Relaxed structures: Pm-3m TlBr(100) on I4/mmm Ba2ZrS4(001)

8 cells of TlBr(100) on 5 of Ba2ZrS4(001), with [01-1] along [2-10]; the film is strained by −0.8% and −0.8% in the plane and +0.7% along its normal. The learned potential PET-MAD placed the film on the substrate, for up to three pairs of terminations. DFT then relaxed up to 6 Å on each side of the interface, with the rest of the substrate held and the rest of the film rigid, and the same atoms of each slab alone.

The interface (30 Ba, 40 Br, 60 S, 40 Tl and 15 Zr atoms), relaxed in r2SCAN+rVV10:
185
Lattice="4.9585 9.917 0 -9.917 4.9585 0 0 0 56" pbc="T T F"
S -4.964 4.953 6.762
S -0.006 4.953 6.762
S -4.964 9.911 6.762
S -0.006 9.911 6.762
S 4.952 9.911 6.762
Ba -2.472 2.478 7.196
Ba -7.431 7.436 7.196
Ba -2.472 7.436 7.196
Ba 2.486 7.436 7.196
Ba -2.472 12.395 7.196
S -4.952 2.477 9.336
S 0.006 2.477 9.336
Zr -9.914 4.956 9.3
S -7.437 4.956 9.335
Zr -4.955 4.956 9.3
S -2.478 4.956 9.335
Zr 0.003 4.956 9.3
S -4.952 7.435 9.336
S 0.006 7.435 9.336
S -7.437 9.915 9.335
Zr -4.955 9.915 9.3
S -2.478 9.915 9.335
Zr 0.003 9.915 9.3
S 2.48 9.915 9.335
S -4.952 12.393 9.336
Ba -2.479 2.479 11.571
Ba -7.438 7.438 11.571
Ba -2.479 7.438 11.571
Ba 2.479 7.438 11.571
Ba -2.479 12.396 11.571
S 0 0 11.914
S -4.958 4.958 11.914
S 0 4.958 11.914
S -4.958 9.917 11.914
S 0 9.917 11.914
S -2.479 2.479 14.638
S -7.438 7.438 14.638
S -2.479 7.438 14.638
S 2.479 7.438 14.638
S -2.479 12.396 14.638
Ba 0 0 14.981
Ba -4.958 4.958 14.981
Ba 0 4.958 14.981
Ba -4.958 9.917 14.981
Ba 0 9.917 14.981
S -4.958 2.479 17.217
Zr -2.479 2.479 17.217
S 0 2.479 17.217
S -7.438 4.958 17.217
S -2.479 4.958 17.217
S 2.479 4.958 17.217
Zr -7.438 7.438 17.217
S -4.959 7.438 17.217
Zr -2.479 7.438 17.217
S 0 7.438 17.217
Zr 2.479 7.438 17.217
S -2.479 9.917 17.217
S 2.479 9.917 17.217
S -4.958 12.396 17.217
Zr -2.479 12.396 17.217
Ba 0 0 19.453
Ba -4.958 4.958 19.453
Ba 0 4.958 19.453
Ba -4.958 9.917 19.453
Ba 0 9.917 19.453
S -2.479 2.479 19.796
S -7.438 7.438 19.796
S -2.479 7.438 19.796
S 2.479 7.438 19.796
S -2.479 12.396 19.796
S 0 0 22.519
S -4.958 4.958 22.519
S 0 4.958 22.519
S -4.958 9.917 22.519
S 0 9.917 22.519
Ba -2.479 2.479 22.862
Ba -7.438 7.438 22.862
Ba -2.479 7.438 22.862
Ba 2.479 7.438 22.862
Ba -2.479 12.396 22.862
S 0.001 2.479 25.016
S -2.479 9.919 25.015
Zr 0.021 4.961 25.078
S 0.021 7.416 25.076
S -7.417 9.932 25.084
Zr -4.961 9.938 25.08
Zr 0.003 9.895 25.08
S 2.458 9.899 25.084
Zr 4.936 9.912 25.082
S -4.983 12.417 25.081
S -4.869 2.462 25.186
S -7.455 4.867 25.185
Zr -4.96 4.958 25.198
S -2.462 5.046 25.179
S -5.046 7.454 25.182
Ba 2.475 7.434 27.199
Ba -2.287 2.759 27.428
Ba -7.627 7.166 27.427
Ba -2.752 7.622 27.425
Ba -2.199 12.204 27.432
S -0.276 0.203 27.642
S 0.277 4.766 27.641
S -0.203 9.63 27.64
S -4.755 10.198 27.639
S -4.954 4.962 27.712
Tl -0.701 6.143 30.019
Tl -6.132 9.219 30.012
Tl 1.189 10.616 30.005
Tl -4.244 13.703 30.012
Br -2.253 3.598 30.773
Br -7.656 6.329 30.774
Br -3.594 7.664 30.766
Br -1.346 12.179 30.766
Tl -4.952 4.963 31.767
Br 1.247 4.991 31.907
Br 0.033 8.685 31.902
Br 3.725 9.892 31.902
Br -4.975 11.16 31.902
Tl 0.007 2.481 33.443
Tl -2.476 9.915 33.453
Tl 2.488 7.442 33.679
Tl -1.307 6.18 33.776
Tl -6.172 8.603 33.771
Tl 1.225 11.24 33.771
Tl -3.635 13.658 33.774
Br -2.473 3.724 35.595
Br 1.246 4.963 35.595
Br -7.431 6.203 35.595
Br -3.713 7.442 35.595
Br 0.006 8.682 35.595
Br 3.725 9.922 35.595
Br -4.952 11.161 35.595
Br -1.233 12.401 35.595
Tl 0.006 2.484 37.585
Tl -4.952 4.963 37.585
Tl -1.233 6.203 37.585
Tl 2.486 7.442 37.585
Tl -6.192 8.682 37.585
Tl -2.473 9.922 37.585
Tl 1.246 11.161 37.585
Tl -3.713 13.64 37.585
Br -2.473 3.724 39.575
Br 1.246 4.963 39.575
Br -7.431 6.203 39.575
Br -3.713 7.442 39.575
Br 0.006 8.682 39.575
Br 3.725 9.922 39.575
Br -4.952 11.161 39.575
Br -1.233 12.401 39.575
Tl 0.006 2.484 41.566
Tl -4.952 4.963 41.566
Tl -1.233 6.203 41.566
Tl 2.486 7.442 41.566
Tl -6.192 8.682 41.566
Tl -2.473 9.922 41.566
Tl 1.246 11.161 41.566
Tl -3.713 13.64 41.566
Br -2.473 3.724 43.556
Br 1.246 4.963 43.556
Br -7.431 6.203 43.556
Br -3.713 7.442 43.556
Br 0.006 8.682 43.556
Br 3.725 9.922 43.556
Br -4.952 11.161 43.556
Br -1.233 12.401 43.556
Tl 0.003 2.483 45.339
Tl -4.955 4.963 45.339
Tl 2.482 7.442 45.339
Tl -2.476 9.921 45.339
Tl -1.234 6.196 45.819
Tl -6.193 8.675 45.819
Tl 1.245 11.154 45.819
Tl -3.713 13.633 45.819
Br -2.476 3.724 47.616
Br 1.244 4.964 47.617
Br -7.435 6.203 47.616
Br -3.715 7.443 47.617
Br 0.003 8.683 47.616
Br 3.723 9.922 47.617
Br -4.955 11.162 47.616
Br -1.235 12.401 47.617
Tl 0.012 2.484 49.182
Tl -4.947 4.963 49.182
Tl 2.491 7.442 49.182
Tl -2.467 9.922 49.182

The strained slab of Pm-3m TlBr(100) alone (40 Br and 40 Tl atoms), relaxed in r2SCAN+rVV10:
80
Lattice="4.9585 9.917 0 -9.917 4.9585 0 0 0 33.6" pbc="T T F"
Tl -1.235 6.208 7.276
Tl -6.194 8.688 7.276
Tl 1.243 11.167 7.277
Tl -3.714 13.646 7.276
Br -2.477 3.73 8.784
Br 1.242 4.969 8.784
Br -7.436 6.209 8.784
Br -3.716 7.449 8.784
Br 0.002 8.689 8.784
Br 3.722 9.928 8.784
Br -4.956 11.169 8.783
Br -1.237 12.408 8.785
Tl 0.003 2.49 10.578
Tl -4.956 4.97 10.577
Tl 2.482 7.448 10.577
Tl -2.477 9.928 10.578
Tl -1.236 6.209 11.032
Tl -6.195 8.688 11.031
Tl 1.243 11.168 11.032
Tl -3.716 13.647 11.032
Br -2.477 3.732 12.83
Br 1.242 4.971 12.83
Br -7.435 6.211 12.83
Br -3.716 7.451 12.83
Br 0.003 8.69 12.83
Br 3.722 9.93 12.83
Br -4.956 11.169 12.83
Br -1.237 12.409 12.83
Tl 0.003 2.492 14.82
Tl -4.956 4.971 14.82
Tl -1.237 6.211 14.82
Tl 2.482 7.451 14.82
Tl -6.195 8.69 14.82
Tl -2.477 9.93 14.82
Tl 1.242 11.169 14.82
Tl -3.716 13.649 14.82
Br -2.477 3.732 16.811
Br 1.242 4.971 16.811
Br -7.435 6.211 16.811
Br -3.716 7.451 16.811
Br 0.003 8.69 16.811
Br 3.722 9.93 16.811
Br -4.956 11.169 16.811
Br -1.237 12.409 16.811
Tl 0.003 2.492 18.801
Tl -4.956 4.971 18.801
Tl -1.237 6.211 18.801
Tl 2.482 7.451 18.801
Tl -6.195 8.69 18.801
Tl -2.477 9.93 18.801
Tl 1.242 11.169 18.801
Tl -3.716 13.649 18.801
Br -2.477 3.732 20.791
Br 1.242 4.971 20.791
Br -7.435 6.211 20.791
Br -3.716 7.451 20.791
Br 0.003 8.69 20.791
Br 3.722 9.93 20.791
Br -4.956 11.169 20.791
Br -1.237 12.409 20.791
Tl 0 2.492 22.574
Tl -4.959 4.971 22.574
Tl 2.479 7.45 22.574
Tl -2.48 9.93 22.574
Tl -1.238 6.204 23.054
Tl -6.196 8.683 23.054
Tl 1.242 11.162 23.054
Tl -3.717 13.642 23.054
Br -2.48 3.732 24.851
Br 1.24 4.972 24.853
Br -7.438 6.212 24.851
Br -3.718 7.451 24.853
Br -0.001 8.691 24.851
Br 3.72 9.93 24.853
Br -4.959 11.17 24.851
Br -1.239 12.41 24.853
Tl 0.008 2.492 26.417
Tl -4.95 4.971 26.417
Tl 2.488 7.451 26.417
Tl -2.471 9.93 26.417
